Relaxed structures: P63mc CdS(11-20) on R-3m RbLuO2(10-14)

1 cell of CdS(11-20) on 2 of RbLuO2(10-14), with [0001] along [1-210]; the film is strained by +4.7% and −0.4% in the plane and −2.5% along its normal. The learned potential PET-MAD placed the film on the substrate, for up to three pairs of terminations. DFT then relaxed up to 6 Å on each side of the interface, with the rest of the substrate held and the rest of the film rigid, and the same atoms of each slab alone.

The interface (18 Cd, 16 Lu, 32 O, 16 Rb and 18 S atoms), relaxed in r2SCAN+rVV10:
100
Lattice="6.7329 0 0 0 7.5262 0 0 0 50.4" pbc="T T F"
Rb 1.688 4.44 6.741
Rb 5.055 4.44 6.741
O 3.365 6.816 7.074
O 6.731 6.816 7.074
Lu 1.682 0.636 7.365
Lu 5.048 0.636 7.365
O 0.001 2.181 7.463
O 3.367 2.181 7.463
O 1.683 0.789 9.491
O 5.05 0.789 9.491
Lu -0.001 2.297 9.686
Lu 3.366 2.297 9.686
Rb 0.002 5.937 9.676
Rb 3.368 5.937 9.676
O 1.683 3.724 9.966
O 5.05 3.724 9.966
O 0 2.307 11.964
O 3.366 2.307 11.964
Lu 1.683 3.76 12.222
Lu 5.05 3.76 12.222
Rb 1.683 7.523 12.222
Rb 5.05 7.523 12.222
O 0 5.214 12.48
O 3.366 5.214 12.48
O 1.683 3.813 14.46
O 5.05 3.813 14.46
Rb 0 1.503 14.719
Rb 3.366 1.503 14.719
Lu 0 5.266 14.719
Lu 3.366 5.266 14.719
O 1.683 6.719 14.977
O 5.05 6.719 14.977
O 0 5.318 16.957
O 3.366 5.318 16.957
Rb 1.683 3.009 17.215
Rb 5.05 3.009 17.215
Lu 1.683 6.772 17.215
Lu 5.05 6.772 17.215
O 0 0.699 17.473
O 3.366 0.699 17.473
O 1.683 6.824 19.453
O 5.05 6.824 19.453
Lu 0 0.751 19.712
Lu 3.366 0.751 19.712
Rb 0 4.515 19.712
Rb 3.366 4.515 19.712
O 1.683 2.205 19.97
O 5.05 2.205 19.97
O 6.73 0.808 21.934
O 3.378 0.81 21.95
Lu 1.68 2.222 22.207
Lu 5.062 2.207 22.191
Rb 5.052 6.084 22.175
O 0.007 3.726 22.438
Rb 1.691 6.133 22.357
O 3.366 3.68 22.452
O 1.639 2.362 24.363
O 5.11 2.336 24.475
Lu 6.691 3.841 24.544
Lu 3.413 3.743 24.559
O 5.007 5.175 24.624
Rb 3.475 0.054 25.12
O 1.771 5.148 25.165
Rb 0.079 0.178 25.372
Cd 1.901 4.835 27.336
S 2.801 2.422 27.396
S 6.128 4.928 27.521
Cd 5.119 2.796 28.049
S 2.787 6.242 29.326
S 6.218 1.063 29.474
Cd 2.048 1.177 29.452
Cd 5.335 6.184 29.521
Cd 2.043 4.943 31.403
Cd 5.405 2.416 31.515
S 2.85 2.492 31.484
S 6.219 4.838 31.5
Cd 2.036 1.125 33.49
S 6.218 1.077 33.489
S 2.851 6.213 33.49
Cd 5.403 6.165 33.488
Cd 5.403 2.402 35.51
S 2.851 2.45 35.511
S 6.218 4.84 35.511
Cd 2.036 4.888 35.511
Cd 2.036 1.125 37.533
S 6.218 1.077 37.532
S 2.851 6.213 37.533
Cd 5.403 6.165 37.532
Cd 5.375 2.42 39.5
Cd 2.01 4.869 39.502
S 2.816 2.439 39.575
S 6.184 4.851 39.574
S 6.167 1.104 41.549
Cd 2.007 1.103 41.648
S 2.803 6.188 41.551
Cd 5.375 6.187 41.647
Cd 5.106 2.806 43.071
Cd 1.742 4.482 43.073
S 2.776 2.344 43.687
S 6.143 4.946 43.687

The strained slab of P63mc CdS(11-20) alone (18 Cd and 18 S atoms), relaxed in r2SCAN+rVV10:
36
Lattice="6.7329 0 0 0 7.5262 0 0 0 30.24" pbc="T T F"
S 2.883 2.341 6.945
S 6.251 4.943 6.948
Cd 5.214 2.806 7.562
Cd 1.85 4.479 7.563
Cd 2.118 1.1 8.985
Cd 5.485 6.186 8.985
S 6.279 1.101 9.082
S 2.914 6.186 9.083
S 2.923 2.438 11.06
Cd 5.483 2.417 11.129
S 6.29 4.848 11.059
Cd 2.117 4.867 11.129
Cd 2.143 1.122 13.098
S 6.325 1.074 13.097
S 2.959 6.211 13.098
Cd 5.51 6.163 13.096
S 2.959 2.448 15.119
Cd 5.51 2.4 15.118
S 6.325 4.837 15.119
Cd 2.143 4.886 15.119
Cd 2.143 1.122 17.141
S 6.325 1.074 17.14
S 2.959 6.211 17.141
Cd 5.51 6.163 17.14
Cd 5.482 2.418 19.108
Cd 2.118 4.867 19.109
S 2.923 2.437 19.183
S 6.291 4.849 19.182
S 6.275 1.101 21.157
S 2.911 6.186 21.159
Cd 2.115 1.1 21.256
Cd 5.483 6.184 21.255
Cd 5.213 2.804 22.679
Cd 1.85 4.48 22.681
S 2.883 2.342 23.295
S 6.25 4.943 23.295
